Relaxed structures from a DFT study of an adlayer of CHC on Ni/Si-terminated NiSi(010) (axes b < a < c)

They can include metastable forms and reference structures, such as a clean host or a free molecule. Learned potentials proposed many of the starting structures, and made any amorphous part.

A slab (C16H8Ni40Si40), relaxed in rev-vdW-DF2 with the first 32 atoms held:
104
Lattice="11.2008 0 0 -5.6004 10.3126 0 0 0 25" pbc="T T F"
Ni 1.742 0.04 6
Ni 7.342 0.04 6
Si -0.473 0.931 6
Si 5.128 0.931 6
Ni 1.058 2.618 6
Ni 6.659 2.618 6
Si 3.273 3.509 6
Si 8.873 3.509 6
Ni 1.742 5.196 6
Ni 7.343 5.196 6
Si -0.473 6.087 6
Si 5.128 6.087 6
Ni 1.058 7.774 6
Ni 6.659 7.774 6
Si -2.328 8.666 6
Si 3.273 8.666 6
Si 2.328 1.647 7.682
Si 7.928 1.647 7.682
Ni -1.058 2.538 7.682
Ni 4.542 2.538 7.682
Si 0.473 4.225 7.682
Si 6.073 4.225 7.682
Ni -1.742 5.117 7.682
Ni 3.858 5.117 7.682
Si -3.273 6.803 7.682
Si 2.328 6.803 7.682
Ni -1.058 7.695 7.682
Ni 4.542 7.695 7.682
Si 0.473 9.382 7.682
Si 6.073 9.382 7.682
Ni -1.742 10.273 7.682
Ni 3.858 10.273 7.682
Ni 7.365 0.054 9.323
Si 8.837 3.53 9.317
Ni 1.757 5.192 9.298
Si -0.477 6.084 9.322
Si 5.142 6.125 9.331
Ni 1.058 7.798 9.333
Si -2.369 8.714 9.313
Ni 1.748 0.059 9.429
Si -0.452 0.917 9.365
Si 5.078 0.92 9.411
Ni 1.086 2.6 9.404
Ni 6.652 2.62 9.374
Si 3.28 3.468 9.378
Ni 7.344 5.221 9.376
Ni 6.625 7.805 9.366
Si 3.343 8.69 9.417
Ni 3.87 5.108 10.845
Ni -1.119 7.68 10.809
Ni -1.054 2.56 10.904
Si 0.44 4.318 10.91
Si 2.359 6.827 10.891
Si 0.448 9.432 10.915
Si 7.961 1.618 11.015
Si 6.028 4.237 11.047
Si -3.288 6.845 11.05
Si 2.388 1.669 11.145
Ni 4.541 2.454 11.058
Ni -1.75 5.134 11.071
Si 6.066 9.359 11.092
Ni 3.971 10.254 11.072
Ni 4.499 7.658 11.237
Ni -1.72 10.196 11.281
Ni 0.878 7.726 12.377
Ni 1.798 5.275 12.487
Ni 1.928 10.209 12.496
Ni 6.566 2.532 12.552
Ni 1.08 2.863 12.57
Si 8.713 3.427 12.581
Ni 7.378 5.212 12.656
Si 5.111 5.953 12.725
Si -2.299 8.482 12.725
Ni 1.587 0.227 12.78
Ni 6.611 7.83 12.753
Si -0.497 5.753 12.932
C 4.606 2.472 13.042
C 9.38 0.116 13.087
Si -0.432 1.278 13.057
Si 3.057 7.928 13.093
Si -0.219 10.203 13.194
C -0.861 7.515 13.498
C -0.911 3.011 13.582
Si 3.116 3.453 13.628
C 3.564 5.248 13.563
C 5.203 1.568 13.921
C -0.166 4.157 13.957
C 2.776 6.323 14.034
C -3.446 8.997 14.044
C 3.312 9.501 13.99
C -0.04 8.522 14.075
C 6.308 6.079 14.162
C -4.682 9.363 14.262
C 7.458 5.746 14.608
H 0.438 4.155 14.873
H 2.147 6.249 14.933
H 5.189 1.739 15.008
H 0.602 8.371 14.954
H 5.778 9.443 15.049
H 3.307 9.67 15.078
C 2.732 2.971 15.369
H -3.017 5.759 15.411
C 2.426 2.643 16.503
H 2.167 2.353 17.502

A slab (C20H10Ni40Si40), relaxed in rev-vdW-DF2 with the first 32 atoms held:
110
Lattice="11.2008 0 0 -5.6004 10.3126 0 0 0 25" pbc="T T F"
Ni 1.742 0.04 6
Ni 7.342 0.04 6
Si -0.473 0.931 6
Si 5.128 0.931 6
Ni 1.058 2.618 6
Ni 6.659 2.618 6
Si 3.273 3.509 6
Si 8.873 3.509 6
Ni 1.742 5.196 6
Ni 7.343 5.196 6
Si -0.473 6.087 6
Si 5.128 6.087 6
Ni 1.058 7.774 6
Ni 6.659 7.774 6
Si -2.328 8.666 6
Si 3.273 8.666 6
Si 2.328 1.647 7.682
Si 7.928 1.647 7.682
Ni -1.058 2.538 7.682
Ni 4.542 2.538 7.682
Si 0.473 4.225 7.682
Si 6.073 4.225 7.682
Ni -1.742 5.117 7.682
Ni 3.858 5.117 7.682
Si -3.273 6.803 7.682
Si 2.328 6.803 7.682
Ni -1.058 7.695 7.682
Ni 4.542 7.695 7.682
Si 0.473 9.382 7.682
Si 6.073 9.382 7.682
Ni -1.742 10.273 7.682
Ni 3.858 10.273 7.682
Ni 7.373 0.07 9.317
Si 8.835 3.505 9.318
Ni 1.759 5.166 9.3
Si -0.475 6.107 9.337
Si 5.159 6.127 9.314
Ni 1.054 7.807 9.333
Si -2.351 8.729 9.334
Ni 1.747 0.062 9.409
Si -0.454 0.918 9.388
Si 5.079 0.931 9.394
Ni 1.092 2.586 9.421
Ni 6.644 2.61 9.361
Si 3.288 3.422 9.398
Ni 7.343 5.201 9.374
Ni 6.621 7.832 9.377
Si 3.351 8.714 9.415
Ni 3.871 5.091 10.799
Si 2.387 6.819 10.846
Ni -1.094 2.568 10.905
Si 0.422 4.282 10.905
Ni -1.126 7.701 10.889
Si 0.484 9.459 10.912
Si 6.007 4.187 11.029
Ni -1.766 5.13 11.039
Si -3.253 6.846 10.961
Si 7.926 1.627 11.064
Ni 4.561 2.42 11.125
Ni 3.974 10.27 11.079
Si 2.335 1.626 11.212
Ni 4.532 7.667 11.18
Si -5.093 9.475 11.221
Ni -1.686 10.213 11.225
Ni 0.914 7.727 12.313
Ni 1.764 5.269 12.436
Ni 1.987 10.205 12.511
Ni 1.017 2.823 12.634
Si 8.724 3.436 12.63
Ni 7.358 5.229 12.56
Ni 6.71 7.747 12.595
Si 5.035 5.915 12.663
Ni 6.538 2.559 12.757
Si -2.408 8.621 12.823
Si -0.512 5.799 12.851
Ni 1.622 0.289 12.962
Si 3.08 7.944 13.014
C 9.546 0.15 13.089
C 4.474 2.458 13.085
Si -0.189 10.25 13.151
C -0.864 7.564 13.36
C -0.844 3.054 13.499
C 3.5 5.252 13.518
Si 3.02 3.475 13.683
Si -0.396 1.295 13.855
C 5.07 1.552 13.948
C -0.171 4.236 13.899
C 3.423 9.485 13.919
C 6.238 6.263 13.988
C 2.746 6.357 13.967
C -0.013 8.541 13.96
C 7.5 6.599 14.096
C 7.56 3.182 14.276
C -2.83 9.57 14.356
H -2.928 6.752 14.842
H 0.362 4.279 14.859
H 2.113 6.311 14.866
H 0.572 8.371 14.873
C 2.164 0.167 14.972
H 5.053 1.704 15.037
H 3.416 9.588 15.015
C 2.733 3.268 15.497
C 7.736 3.323 15.489
C -0.533 1.101 15.688
H 1.881 0.77 15.817
H 7.899 3.441 16.542
C 2.489 3.255 16.692
C 10.532 1.002 16.894
H 2.28 3.231 17.742
H 10.409 0.911 17.955

A slab (C20H10Ni40Si40), relaxed in rev-vdW-DF2 with the first 32 atoms held:
110
Lattice="11.2008 0 0 -5.6004 10.3126 0 0 0 25" pbc="T T F"
Ni 1.742 0.04 6
Ni 7.342 0.04 6
Si -0.473 0.931 6
Si 5.128 0.931 6
Ni 1.058 2.618 6
Ni 6.659 2.618 6
Si 3.273 3.509 6
Si 8.873 3.509 6
Ni 1.742 5.196 6
Ni 7.343 5.196 6
Si -0.473 6.087 6
Si 5.128 6.087 6
Ni 1.058 7.774 6
Ni 6.659 7.774 6
Si -2.328 8.666 6
Si 3.273 8.666 6
Si 2.328 1.647 7.682
Si 7.928 1.647 7.682
Ni -1.058 2.538 7.682
Ni 4.542 2.538 7.682
Si 0.473 4.225 7.682
Si 6.073 4.225 7.682
Ni -1.742 5.117 7.682
Ni 3.858 5.117 7.682
Si -3.273 6.803 7.682
Si 2.328 6.803 7.682
Ni -1.058 7.695 7.682
Ni 4.542 7.695 7.682
Si 0.473 9.382 7.682
Si 6.073 9.382 7.682
Ni -1.742 10.273 7.682
Ni 3.858 10.273 7.682
Ni 7.368 0.065 9.317
Si 8.844 3.505 9.34
Ni 1.768 5.165 9.305
Si -0.457 6.074 9.309
Si 5.152 6.117 9.324
Ni 1.063 7.798 9.32
Si -2.38 8.731 9.3
Ni 1.738 0.071 9.423
Si 5.078 0.923 9.399
Si -0.482 0.956 9.407
Ni 1.097 2.592 9.43
Ni 6.64 2.617 9.357
Si 3.307 3.438 9.415
Ni 7.348 5.208 9.383
Ni 6.614 7.823 9.366
Si 3.346 8.711 9.418
Ni 3.894 5.096 10.85
Ni -1.101 7.692 10.766
Si 0.427 4.285 10.911
Si 2.372 6.817 10.863
Si 0.475 9.441 10.912
Ni -1.119 2.586 10.981
Ni -1.754 5.15 11.031
Si -3.261 6.881 11.005
Si 7.904 1.625 11.051
Ni 4.595 2.422 11.126
Si 6.042 4.195 11.057
Si 6.044 9.422 11.111
Ni 3.957 10.276 11.105
Si 2.373 1.656 11.209
Ni 4.512 7.664 11.197
Ni -1.703 10.198 11.245
Ni 0.887 7.717 12.342
Ni 1.794 5.261 12.45
Ni 1.949 10.198 12.503
Ni 1.024 2.813 12.619
Ni 7.404 5.247 12.565
Si 8.66 3.416 12.704
Si 5.113 5.965 12.696
Ni 6.63 7.853 12.687
Si -2.266 8.504 12.691
Ni 6.516 2.463 12.781
Ni 1.517 0.255 12.871
Si -0.487 5.788 12.855
Si 3.071 7.957 13.028
C 9.49 0.163 13.118
C 4.447 2.435 13.071
Si -0.203 10.202 13.19
C -0.845 3.034 13.459
C 3.554 5.262 13.515
C -0.847 7.524 13.475
Si 3.033 3.492 13.666
Si -0.406 1.285 13.847
C 4.996 1.511 13.947
C -0.166 4.213 13.872
C 3.342 9.511 13.945
C 2.784 6.356 13.973
C -3.422 9 13.998
C 6.33 6.084 14.093
C -0.014 8.516 14.056
C 7.602 2.76 14.336
C -4.676 9.233 14.271
C 7.52 5.842 14.488
H 0.337 4.242 14.848
H 2.163 6.296 14.879
H 0.649 8.349 14.916
H 4.952 1.674 15.032
H 3.302 9.63 15.04
H 5.815 9.221 15.09
H -2.918 5.901 15.252
C 2.716 3.165 15.45
C 7.819 2.745 15.549
C -0.428 1.132 15.692
H 8.039 2.707 16.597
C 2.479 2.965 16.628
C -0.486 1.009 16.902
H 2.266 2.778 17.66
H 10.671 0.907 17.968

A slab (C20H10Ni40Si40), relaxed in rev-vdW-DF2 with the first 32 atoms held:
110
Lattice="11.2008 0 0 -5.6004 10.3126 0 0 0 25" pbc="T T F"
Ni 1.742 0.04 6
Ni 7.342 0.04 6
Si -0.473 0.931 6
Si 5.128 0.931 6
Ni 1.058 2.618 6
Ni 6.659 2.618 6
Si 3.273 3.509 6
Si 8.873 3.509 6
Ni 1.742 5.196 6
Ni 7.343 5.196 6
Si -0.473 6.087 6
Si 5.128 6.087 6
Ni 1.058 7.774 6
Ni 6.659 7.774 6
Si -2.328 8.666 6
Si 3.273 8.666 6
Si 2.328 1.647 7.682
Si 7.928 1.647 7.682
Ni -1.058 2.538 7.682
Ni 4.542 2.538 7.682
Si 0.473 4.225 7.682
Si 6.073 4.225 7.682
Ni -1.742 5.117 7.682
Ni 3.858 5.117 7.682
Si -3.273 6.803 7.682
Si 2.328 6.803 7.682
Ni -1.058 7.695 7.682
Ni 4.542 7.695 7.682
Si 0.473 9.382 7.682
Si 6.073 9.382 7.682
Ni -1.742 10.273 7.682
Ni 3.858 10.273 7.682
Ni 7.355 0.081 9.336
Si 8.815 3.532 9.297
Ni 1.77 5.169 9.302
Si -0.451 6.077 9.312
Si 5.165 6.125 9.301
Ni 1.058 7.81 9.324
Si -2.375 8.72 9.309
Ni 1.744 0.058 9.427
Si -0.453 0.909 9.377
Si 5.072 0.923 9.402
Ni 1.108 2.584 9.421
Ni 6.64 2.622 9.377
Si 3.299 3.417 9.408
Ni 7.336 5.223 9.384
Ni 6.629 7.817 9.395
Si 3.335 8.724 9.413
Ni -1.085 2.577 10.824
Ni 3.882 5.105 10.786
Ni -1.115 7.677 10.784
Si 0.45 4.282 10.917
Si 2.363 6.822 10.864
Si 0.462 9.438 10.922
Si 7.9 1.651 11.105
Ni 4.595 2.416 11.13
Si 6.028 4.202 11.074
Ni -1.755 5.154 11.054
Si -3.301 6.821 11.082
Si 6.048 9.422 11.136
Ni 3.953 10.292 11.097
Si 2.363 1.657 11.226
Ni 4.504 7.677 11.177
Ni -1.723 10.183 11.249
Ni 0.889 7.721 12.352
Si 8.833 3.487 12.524
Ni 1.807 5.264 12.461
Ni 1.941 10.214 12.518
Ni 1.013 2.822 12.641
Si 5.083 5.946 12.62
Ni 6.582 7.788 12.733
Si -2.296 8.473 12.694
Ni 6.512 2.505 12.849
Ni 7.292 5.184 12.791
Ni 1.508 0.261 12.893
Si -0.477 5.786 12.888
Si 3.082 7.97 13.023
C 9.478 0.199 13.113
C 4.436 2.451 13.072
Si -0.224 10.211 13.18
C -0.843 3.073 13.544
C -0.852 7.525 13.471
C 3.571 5.297 13.554
Si 3.038 3.524 13.676
Si -0.422 1.308 13.869
C 4.95 1.502 13.948
C -0.148 4.234 13.943
C 3.358 9.523 13.934
C 2.783 6.384 13.987
C -0.033 8.532 14.049
C -3.433 8.992 14.004
C 7.616 3.83 14.099
C 6.316 6.308 14.193
C -4.66 9.296 14.311
C 7.377 2.859 14.858
H 0.398 4.264 14.895
H 2.127 6.323 14.868
H 0.619 8.373 14.919
H 4.851 1.645 15.034
H 3.339 9.62 15.032
H 5.834 9.248 15.131
C 6.099 6.303 15.414
C 2.705 3.155 15.451
C -0.527 1.154 15.714
H 7.402 2.189 15.7
H 5.936 6.274 16.473
C 2.45 2.892 16.613
C 10.505 1.073 16.918
H 2.211 2.648 17.628
H 10.37 1.014 17.979

A slab (C24H12Ni40Si40), relaxed in rev-vdW-DF2 with the first 32 atoms held:
116
Lattice="11.2008 0 0 -5.6004 10.3126 0 0 0 25" pbc="T T F"
Ni 1.742 0.04 6
Ni 7.342 0.04 6
Si -0.473 0.931 6
Si 5.128 0.931 6
Ni 1.058 2.618 6
Ni 6.659 2.618 6
Si 3.273 3.509 6
Si 8.873 3.509 6
Ni 1.742 5.196 6
Ni 7.343 5.196 6
Si -0.473 6.087 6
Si 5.128 6.087 6
Ni 1.058 7.774 6
Ni 6.659 7.774 6
Si -2.328 8.666 6
Si 3.273 8.666 6
Si 2.328 1.647 7.682
Si 7.928 1.647 7.682
Ni -1.058 2.538 7.682
Ni 4.542 2.538 7.682
Si 0.473 4.225 7.682
Si 6.073 4.225 7.682
Ni -1.742 5.117 7.682
Ni 3.858 5.117 7.682
Si -3.273 6.803 7.682
Si 2.328 6.803 7.682
Ni -1.058 7.695 7.682
Ni 4.542 7.695 7.682
Si 0.473 9.382 7.682
Si 6.073 9.382 7.682
Ni -1.742 10.273 7.682
Ni 3.858 10.273 7.682
Ni 1.788 0.076 9.336
Ni 6.637 2.616 9.32
Ni 1.744 5.157 9.336
Ni 1.037 7.768 9.306
Ni 7.33 0.087 9.366
Si 5.067 0.944 9.369
Si -0.473 1.003 9.388
Si 3.328 3.47 9.447
Si 8.896 3.527 9.386
Ni 7.329 5.146 9.355
Si -0.518 6.105 9.387
Si 5.106 6.148 9.408
Ni 6.628 7.832 9.361
Si -2.311 8.681 9.355
Si 3.317 8.752 9.381
Ni 1.131 2.591 9.451
Si -3.18 6.78 10.796
Si 2.452 6.851 10.805
Si 0.373 9.371 10.842
Si 0.405 4.234 10.919
Si 5.943 4.181 10.973
Ni 3.87 5.089 10.953
Si -5.143 9.57 10.998
Ni 9.526 0.046 11.057
Si 7.868 1.775 11.065
Ni 4.606 2.386 11.126
Ni -1.136 2.58 11.086
Ni -1.134 7.644 11.063
Ni 4.482 7.806 11.1
Ni -1.747 10.164 11.107
Ni -1.715 5.095 11.153
Si 2.377 1.534 11.255
Ni 6.717 7.756 12.217
Ni 1.813 5.221 12.311
Ni 1.027 7.7 12.282
Ni 1.86 10.221 12.3
Ni 7.167 5.256 12.396
Ni 1.07 2.697 12.629
Ni 6.508 2.572 12.864
Si 8.744 3.241 13.027
Si -0.305 10.126 13.047
Ni -4.173 10.15 12.976
C 9.274 0.108 13.07
C 4.472 2.405 13.066
Si -0.315 5.511 13.137
C -2.235 5.049 13.184
C 5 7.737 13.166
Si 3.125 7.918 13.189
Si -2.507 7.758 13.298
C 3.504 5.228 13.384
C -0.618 7.361 13.368
Si 5.292 5.864 13.478
C -0.705 2.725 13.569
Si 3.047 3.442 13.636
C 5.911 8.676 13.744
Si -0.416 0.901 13.837
C 5.05 1.435 13.879
C -2.927 6.032 13.937
C 2.617 6.257 13.89
C 0.047 8.483 13.917
C 2.915 9.6 13.9
C 0.055 3.837 14.042
C -2.679 9.252 14.375
C 7.539 2.667 14.483
C 2.546 0.029 14.849
H 1.998 6.127 14.789
H 0.648 8.427 14.835
H 6.225 8.504 14.786
H 7.847 5.807 14.92
H 5.027 1.542 14.973
H 0.59 3.793 14.998
H 2.718 9.84 14.956
C 5.528 5.744 15.313
H 2.47 0.884 15.502
C 2.854 3.239 15.472
C 10.761 0.654 15.673
C 7.812 2.593 15.682
C 5.638 5.696 16.526
H 8.084 2.52 16.716
C 2.717 3.134 16.68
C 10.803 0.487 16.88
H 5.728 5.647 17.592
H 2.603 3.05 17.742
H 10.836 0.331 17.939

A slab (C24H12Ni40Si40), relaxed in rev-vdW-DF2 with the first 32 atoms held:
116
Lattice="11.2008 0 0 -5.6004 10.3126 0 0 0 25" pbc="T T F"
Ni 1.742 0.04 6
Ni 7.342 0.04 6
Si -0.473 0.931 6
Si 5.128 0.931 6
Ni 1.058 2.618 6
Ni 6.659 2.618 6
Si 3.273 3.509 6
Si 8.873 3.509 6
Ni 1.742 5.196 6
Ni 7.343 5.196 6
Si -0.473 6.087 6
Si 5.128 6.087 6
Ni 1.058 7.774 6
Ni 6.659 7.774 6
Si -2.328 8.666 6
Si 3.273 8.666 6
Si 2.328 1.647 7.682
Si 7.928 1.647 7.682
Ni -1.058 2.538 7.682
Ni 4.542 2.538 7.682
Si 0.473 4.225 7.682
Si 6.073 4.225 7.682
Ni -1.742 5.117 7.682
Ni 3.858 5.117 7.682
Si -3.273 6.803 7.682
Si 2.328 6.803 7.682
Ni -1.058 7.695 7.682
Ni 4.542 7.695 7.682
Si 0.473 9.382 7.682
Si 6.073 9.382 7.682
Ni -1.742 10.273 7.682
Ni 3.858 10.273 7.682
Ni 6.647 2.591 9.321
Ni 1.784 5.181 9.338
Si -0.446 6.063 9.314
Ni 1.064 7.8 9.327
Ni 6.603 7.82 9.311
Si -2.363 8.749 9.315
Ni 1.716 0.078 9.432
Ni 7.337 0.055 9.366
Si 5.107 0.885 9.376
Si -0.473 0.997 9.403
Ni 1.123 2.617 9.41
Si 3.382 3.506 9.448
Si 8.875 3.528 9.384
Ni 7.324 5.181 9.371
Si 5.109 6.07 9.372
Si 3.292 8.708 9.351
Si -3.23 6.882 10.842
Ni -1.06 7.681 10.821
Si 5.962 4.144 10.941
Si 0.399 4.276 10.892
Si 2.395 6.856 10.913
Ni 3.887 5.085 11.038
Ni 4.538 7.678 10.984
Si 0.469 9.39 11.02
Ni 3.9 10.281 11
Si 2.499 1.686 11.054
Si 7.882 1.719 11.063
Ni 4.709 2.312 11.144
Ni -1.129 2.602 11.071
Ni -1.707 5.161 11.064
Si 6.019 9.388 11.111
Ni -1.701 10.158 11.145
Ni 7.24 5.172 12.342
Ni 1.779 5.184 12.371
Ni 1.148 2.715 12.492
Ni 1.015 7.687 12.523
Ni 1.958 10.232 12.474
Ni 1.728 0.144 12.61
Ni 6.8 7.677 12.596
Ni 6.64 2.627 12.91
Si -1.978 7.86 12.918
Si 8.806 3.416 12.962
C 3.941 10.307 12.965
C 4.641 2.297 13.096
C -2.126 5.275 13.13
Si 3.472 7.696 13.074
C 3.588 5.04 13.275
C -1.954 9.693 13.317
C -0.652 2.794 13.42
Si -0.257 5.567 13.353
Si -0.029 10.049 13.543
Si -0.22 0.997 13.624
Si 3.107 3.256 13.565
Si 5.426 5.343 13.615
C -2.993 6.357 13.628
C 2.788 6.13 13.828
C 3.281 9.386 13.776
C 5.308 7.231 13.93
C -0.423 7.347 13.933
C 5.319 1.521 14.036
C 0.163 3.832 13.987
C 2.751 0.002 14.113
C 7.83 2.528 14.431
C 6.034 8.144 14.448
C 0.338 8.403 14.434
H -3.309 6.338 14.681
H 2.315 6.069 14.82
H 0.716 3.661 14.916
H 3.245 9.534 14.869
H 2.708 0.414 15.125
H 5.243 1.795 15.1
H 1.147 8.267 15.163
H 6.285 8.883 15.195
C 2.868 3.04 15.394
C 5.707 4.861 15.375
C -0.093 0.74 15.462
C 8.147 2.277 15.594
H 8.471 2.057 16.592
C 2.695 2.911 16.593
C 5.906 4.623 16.552
C 0.029 0.579 16.665
H 2.55 2.808 17.65
H 6.073 4.391 17.584
H 0.127 0.444 17.724

A slab (C24H12Ni40Si40), relaxed in rev-vdW-DF2 with the first 32 atoms held:
116
Lattice="11.2008 0 0 -5.6004 10.3126 0 0 0 25" pbc="T T F"
Ni 1.742 0.04 6
Ni 7.342 0.04 6
Si -0.473 0.931 6
Si 5.128 0.931 6
Ni 1.058 2.618 6
Ni 6.659 2.618 6
Si 3.273 3.509 6
Si 8.873 3.509 6
Ni 1.742 5.196 6
Ni 7.343 5.196 6
Si -0.473 6.087 6
Si 5.128 6.087 6
Ni 1.058 7.774 6
Ni 6.659 7.774 6
Si -2.328 8.666 6
Si 3.273 8.666 6
Si 2.328 1.647 7.682
Si 7.928 1.647 7.682
Ni -1.058 2.538 7.682
Ni 4.542 2.538 7.682
Si 0.473 4.225 7.682
Si 6.073 4.225 7.682
Ni -1.742 5.117 7.682
Ni 3.858 5.117 7.682
Si -3.273 6.803 7.682
Si 2.328 6.803 7.682
Ni -1.058 7.695 7.682
Ni 4.542 7.695 7.682
Si 0.473 9.382 7.682
Si 6.073 9.382 7.682
Ni -1.742 10.273 7.682
Ni 3.858 10.273 7.682
Ni 7.398 0.074 9.291
Si 5.172 0.963 9.297
Ni 1.747 5.158 9.314
Ni 1.048 7.772 9.294
Ni 6.591 7.821 9.334
Si -2.392 8.681 9.325
Ni 1.705 0.036 9.406
Ni 1.085 2.576 9.419
Ni 6.714 2.61 9.387
Si 3.282 3.47 9.408
Si 8.931 3.546 9.443
Ni 7.349 5.204 9.351
Si -0.519 6.132 9.38
Si 5.106 6.087 9.365
Si 3.311 8.7 9.352
Si -0.502 0.938 9.455
Si 2.372 6.798 10.839
Si 5.969 4.235 10.89
Si 0.368 4.266 10.892
Si 0.529 9.38 10.853
Ni 4.563 2.435 11.016
Ni 3.867 5.048 11.018
Si -3.34 6.93 10.971
Ni 4.511 7.665 10.998
Ni -1.15 7.799 10.982
Ni -1.639 10.273 10.953
Si 2.369 1.506 11.113
Si 8 1.622 11.083
Ni -1.055 2.534 11.102
Ni -1.726 5.209 11.056
Ni 3.855 10.201 11.099
Si 6.055 9.377 11.258
Ni 7.333 5.185 12.344
Ni 1.746 5.181 12.381
Ni 0.876 7.596 12.399
Ni 1.107 2.617 12.498
Ni 6.659 2.693 12.5
Ni 1.8 10.096 12.615
Si 5.26 0.726 12.713
Ni 6.53 7.599 12.765
Si 3.159 7.683 12.938
C -0.825 8.378 12.854
Ni -3.957 10.301 12.987
C 3.577 4.94 13.135
C 3.818 10.237 13.072
C -2.051 5.256 13.162
C -0.737 2.723 13.287
Si 8.694 3.416 13.442
Si -2.544 8.085 13.445
C 4.8 2.344 13.495
Si 3.063 3.166 13.522
Si 5.428 5.046 13.522
Si -0.195 5.542 13.516
C 0.061 9.337 13.518
Si -0.376 0.961 13.706
C 2.936 6.054 13.793
C -2.835 6.264 13.838
C 0.13 3.716 13.913
C 3.255 9.254 13.868
C 5.659 3.272 14.175
C 5.562 6.612 14.483
H 0.15 9.245 14.611
C -2.837 9.436 14.611
C 5.779 7.827 14.706
H 2.54 5.969 14.814
H 7.923 6.033 14.816
C 2.42 0.303 14.874
H 0.576 3.504 14.892
H 6.272 3.005 15.039
H 3.233 9.326 14.966
C -0.125 6.39 15.161
C 8.491 3.319 15.282
H 5.765 8.722 15.315
C 2.842 3.303 15.374
C -0.36 0.773 15.547
H 2.363 1.148 15.544
C -0.038 6.974 16.228
C 8.394 3.356 16.496
C 2.705 3.507 16.568
C 10.823 0.614 16.755
H 0.021 7.48 17.171
H 8.322 3.382 17.565
H 2.582 3.685 17.618
H 10.805 0.491 17.819

A slab (C26H13Ni40Si40), relaxed in rev-vdW-DF2 with the first 32 atoms held:
119
Lattice="11.2008 0 0 -5.6004 10.3126 0 0 0 25" pbc="T T F"
Ni 1.742 0.04 6
Ni 7.342 0.04 6
Si -0.473 0.931 6
Si 5.128 0.931 6
Ni 1.058 2.618 6
Ni 6.659 2.618 6
Si 3.273 3.509 6
Si 8.873 3.509 6
Ni 1.742 5.196 6
Ni 7.343 5.196 6
Si -0.473 6.087 6
Si 5.128 6.087 6
Ni 1.058 7.774 6
Ni 6.659 7.774 6
Si -2.328 8.666 6
Si 3.273 8.666 6
Si 2.328 1.647 7.682
Si 7.928 1.647 7.682
Ni -1.058 2.538 7.682
Ni 4.542 2.538 7.682
Si 0.473 4.225 7.682
Si 6.073 4.225 7.682
Ni -1.742 5.117 7.682
Ni 3.858 5.117 7.682
Si -3.273 6.803 7.682
Si 2.328 6.803 7.682
Ni -1.058 7.695 7.682
Ni 4.542 7.695 7.682
Si 0.473 9.382 7.682
Si 6.073 9.382 7.682
Ni -1.742 10.273 7.682
Ni 3.858 10.273 7.682
Ni 6.63 2.608 9.314
Ni 7.304 5.147 9.336
Ni 1.759 5.162 9.299
Ni 1.062 7.769 9.322
Si -2.307 8.717 9.339
Ni 1.782 0.081 9.351
Ni 7.351 0.085 9.353
Si 5.062 0.928 9.378
Si -0.453 1.028 9.398
Si 3.327 3.457 9.433
Si 8.891 3.529 9.382
Si -0.485 6.103 9.37
Si 5.073 6.143 9.416
Ni 6.617 7.83 9.364
Si 3.328 8.725 9.407
Ni 1.139 2.624 9.486
Si -3.158 6.783 10.725
Si 0.405 9.403 10.841
Si 5.904 4.152 10.936
Si 2.429 6.808 10.879
Ni 9.547 0.043 11.024
Si 7.899 1.795 11.039
Si 0.418 4.334 10.961
Ni 3.82 5.056 10.967
Ni -1.09 7.678 10.999
Si -5.142 9.525 11.019
Ni 4.596 2.347 11.147
Ni -1.125 2.644 11.109
Ni -1.744 5.128 11.082
Ni 4.509 7.751 11.133
Si 2.382 1.511 11.241
Ni -1.748 10.123 11.213
Ni 6.77 7.636 12.277
Ni 1.064 7.754 12.303
Ni 1.905 10.274 12.276
Ni 7.1 5.175 12.396
Ni 1.75 5.207 12.511
Ni 1.104 2.729 12.557
Ni 6.533 2.617 12.85
C 9.311 0.142 13.03
Si 8.704 3.469 12.96
Si -2.31 8.159 13.001
Ni -4.21 10.152 12.981
C 4.484 2.443 13.096
C -2.273 5.342 13.125
Si -0.202 10.232 13.064
C 5.011 7.708 13.208
Si 3.133 7.908 13.241
C -0.734 2.869 13.377
C -0.54 7.47 13.352
Si 5.279 5.829 13.54
C 3.487 5.23 13.572
C -3.136 6.488 13.557
Si -0.433 1.061 13.745
Si 3.029 3.428 13.692
C 5.934 8.658 13.738
C 5.098 1.513 13.923
C 0.136 3.915 13.913
Si -0.621 5.667 13.912
C 0.099 8.589 13.933
C 2.974 9.635 13.876
C 2.653 6.282 14.049
C -2.63 9.425 14.301
C 7.62 2.694 14.432
H -3.467 6.502 14.605
H 6.29 8.485 14.768
C 2.507 0.095 14.901
H 0.603 3.719 14.888
H 1.972 6.182 14.907
H 0.607 8.529 14.907
H 2.788 9.896 14.929
H 5.077 1.627 15.017
C 5.666 5.664 15.341
C 2.81 3.193 15.519
C -0.441 0.862 15.585
H 2.313 0.875 15.618
C 7.904 2.632 15.629
C -0.737 5.905 15.748
C 5.903 5.572 16.533
H 8.205 2.588 16.657
C 2.649 3.157 16.727
C 10.802 0.704 16.793
C -0.784 6.116 16.948
H 6.111 5.487 17.58
H 2.51 3.131 17.788
H 10.835 0.56 17.855
H -0.832 6.301 18.002
